Relaxed structures: Fm-3m TaN(100) on Pnma YF3(010)

6 cells of TaN(100) on 2 of YF3(010), with [001] along [001]; the film is strained by −1.1% and −3.2% in the plane and +1.3% along its normal. The learned potential PET-MAD placed the film on the substrate, for up to three pairs of terminations. DFT then relaxed up to 6 Å on each side of the interface, with the rest of the substrate held and the rest of the film rigid, and the same atoms of each slab alone.

The interface (72 F, 36 N, 36 Ta and 24 Y atoms), relaxed in r2SCAN+rVV10:
168
Lattice="4.3396 0 0 0 12.7395 0 0 0 48" pbc="T T F"
F 3.741 1.006 7.324
F 2.769 4.191 7.324
F 3.741 7.376 7.324
F 2.769 10.561 7.324
F 1.725 0.131 8.549
F 0.448 3.318 8.549
F 1.725 6.501 8.549
F 0.448 9.688 8.549
Y 2.512 2.375 8.593
Y 3.999 5.559 8.592
Y 2.512 8.745 8.593
Y 3.999 11.929 8.592
F 3.79 1.052 9.909
F 2.72 4.237 9.911
F 3.79 7.422 9.909
F 2.72 10.607 9.911
F 1.651 2.14 10.744
F 0.52 5.327 10.744
F 1.651 8.51 10.744
F 0.52 11.697 10.744
Y 0.273 0.836 12.036
F 3.97 3.051 12.045
Y 1.893 4.021 12.036
F 2.541 6.234 12.045
Y 0.273 7.206 12.036
F 3.97 9.421 12.045
Y 1.893 10.391 12.036
F 2.541 12.603 12.045
F 1.659 2.127 13.324
F 0.511 5.311 13.324
F 1.659 8.496 13.324
F 0.511 11.681 13.324
F 3.829 1.058 14.187
F 2.68 4.243 14.187
F 3.829 7.428 14.187
F 2.68 10.613 14.187
F 1.801 0.134 15.464
Y 2.441 2.351 15.464
F 0.369 3.319 15.464
Y 4.068 5.535 15.464
F 1.801 6.504 15.464
Y 2.441 8.72 15.464
F 0.369 9.689 15.464
Y 4.068 11.905 15.464
F 3.829 1.058 16.742
F 2.68 4.243 16.742
F 3.829 7.428 16.742
F 2.68 10.613 16.742
F 1.659 2.127 17.604
F 0.511 5.311 17.604
F 1.659 8.496 17.604
F 0.511 11.681 17.604
Y 0.272 0.834 18.882
F 3.97 3.051 18.882
Y 1.898 4.019 18.882
F 2.539 6.236 18.882
Y 0.272 7.204 18.882
F 3.97 9.42 18.882
Y 1.898 10.389 18.882
F 2.539 12.605 18.882
F 1.659 2.127 20.159
F 0.511 5.311 20.159
F 1.659 8.496 20.159
F 0.511 11.681 20.159
F 3.829 1.058 21.022
F 2.68 4.243 21.022
F 3.829 7.428 21.022
F 2.68 10.613 21.022
F 0.409 9.71 22.241
F 1.846 0.132 22.346
Y 2.443 2.355 22.324
F 0.369 3.314 22.3
Y 4.042 5.506 22.308
Y 2.454 8.746 22.26
Y 4.096 11.904 22.313
F 1.788 6.494 22.359
F 3.872 7.475 23.497
F 3.942 1.083 23.59
F 2.664 4.199 23.579
F 2.808 10.573 23.594
F 1.681 8.597 24.398
F 0.68 11.629 24.423
F 1.776 2.18 24.517
F 0.226 5.222 24.561
F 2.306 6.265 25.418
Y 0.282 7.258 25.537
Y 0.596 0.779 25.631
F 2.842 12.447 25.625
F 4.032 9.487 25.834
Y 1.981 10.345 25.815
Y 3.085 4.154 26.031
F 3.4 2.003 26.559
F 1.045 3.726 26.638
F 1.658 8.274 26.909
F 3.971 5.881 27.044
F 0.886 11.887 26.971
N 1.254 1.586 28.582
N 3.422 3.803 28.61
N 3.624 8.019 28.771
N 1.426 10.151 28.771
N 1.452 5.885 28.892
N 3.428 12.235 28.853
Ta 3.439 1.664 29.077
Ta 1.257 3.704 29.068
Ta 1.263 12.244 29.141
Ta 3.617 5.924 29.165
Ta 1.441 8.056 29.151
Ta 3.598 10.087 29.21
Ta 1.315 1.619 31.004
Ta 3.554 3.773 31.004
Ta 1.286 5.883 31.097
Ta 3.564 7.954 31.095
Ta 1.306 10.151 31.099
Ta 3.565 12.276 31.09
N 3.495 1.658 31.328
N 1.381 3.748 31.319
N 3.454 5.857 31.406
N 1.382 8.016 31.397
N 3.47 10.121 31.358
N 1.401 12.264 31.385
N 1.341 1.632 33.259
N 3.534 3.764 33.264
N 3.542 7.988 33.327
N 1.321 10.149 33.328
N 3.54 12.259 33.341
N 1.318 5.878 33.352
Ta 1.369 3.74 33.647
Ta 3.508 1.659 33.651
Ta 3.484 5.867 33.665
Ta 1.381 8.02 33.655
Ta 3.488 10.116 33.653
Ta 1.374 12.269 33.667
Ta 1.335 1.634 35.612
Ta 3.505 3.757 35.612
Ta 1.335 5.88 35.612
Ta 3.505 8.004 35.612
Ta 1.335 10.127 35.612
Ta 3.505 12.25 35.612
N 3.499 1.635 35.888
N 1.329 3.758 35.888
N 3.499 5.881 35.888
N 1.329 8.005 35.888
N 3.499 10.128 35.888
N 1.329 12.251 35.888
N 1.371 1.635 37.87
N 3.541 3.759 37.87
N 1.371 5.882 37.87
N 3.541 8.005 37.87
N 1.371 10.128 37.87
N 3.541 12.252 37.87
Ta 3.542 1.635 38.14
Ta 1.372 3.758 38.14
Ta 3.542 5.881 38.14
Ta 1.372 8.004 38.14
Ta 3.542 10.128 38.14
Ta 1.372 12.251 38.14
Ta 1.345 1.629 40.079
Ta 3.515 3.752 40.079
Ta 1.345 5.875 40.079
Ta 3.515 7.999 40.079
Ta 1.345 10.122 40.079
Ta 3.515 12.245 40.079
N 3.514 1.63 40.459
N 1.345 3.753 40.459
N 3.514 5.877 40.459
N 1.345 8 40.459
N 3.514 10.123 40.459
N 1.345 12.246 40.459

The strained slab of Fm-3m TaN(100) alone (36 N and 36 Ta atoms), relaxed in r2SCAN+rVV10:
72
Lattice="4.3396 0 0 0 12.7395 0 0 0 25.6" pbc="T T F"
N 1.357 1.593 6.943
N 3.56 3.717 6.942
N 1.357 5.84 6.941
N 3.56 7.964 6.942
N 1.357 10.085 6.942
N 3.561 12.211 6.943
Ta 3.522 1.595 7.361
Ta 1.395 3.717 7.362
Ta 3.522 5.841 7.361
Ta 1.395 7.962 7.362
Ta 3.522 10.087 7.361
Ta 1.395 12.209 7.362
Ta 1.443 1.593 9.284
Ta 3.471 3.716 9.284
Ta 1.442 5.84 9.283
Ta 3.471 7.963 9.284
Ta 1.443 10.086 9.284
Ta 3.47 12.21 9.284
N 3.608 1.593 9.535
N 1.305 3.716 9.535
N 3.607 5.84 9.535
N 1.305 7.963 9.535
N 3.608 10.086 9.535
N 1.304 12.209 9.536
N 1.426 1.594 11.515
N 3.495 3.717 11.516
N 1.425 5.84 11.515
N 3.495 7.963 11.516
N 1.425 10.086 11.515
N 3.494 12.21 11.517
Ta 3.604 1.594 11.841
Ta 1.318 3.717 11.84
Ta 3.603 5.84 11.841
Ta 1.318 7.963 11.84
Ta 3.603 10.087 11.841
Ta 1.317 12.21 11.84
Ta 1.358 1.595 13.788
Ta 3.527 3.718 13.788
Ta 1.358 5.841 13.788
Ta 3.527 7.964 13.788
Ta 1.358 10.088 13.788
Ta 3.527 12.211 13.788
N 3.522 1.595 14.064
N 1.352 3.719 14.064
N 3.522 5.842 14.064
N 1.352 7.965 14.064
N 3.522 10.088 14.064
N 1.352 12.212 14.064
N 1.394 1.596 16.046
N 3.564 3.719 16.046
N 1.394 5.842 16.046
N 3.564 7.966 16.046
N 1.394 10.089 16.046
N 3.564 12.212 16.046
Ta 3.565 1.595 16.316
Ta 1.395 3.718 16.316
Ta 3.565 5.842 16.316
Ta 1.395 7.965 16.316
Ta 3.565 10.088 16.316
Ta 1.395 12.211 16.316
Ta 1.368 1.59 18.255
Ta 3.538 3.713 18.255
Ta 1.368 5.836 18.255
Ta 3.538 7.959 18.255
Ta 1.368 10.083 18.255
Ta 3.538 12.206 18.255
N 3.538 1.591 18.635
N 1.368 3.714 18.635
N 3.538 5.837 18.635
N 1.368 7.96 18.635
N 3.538 10.084 18.635
N 1.368 12.207 18.635
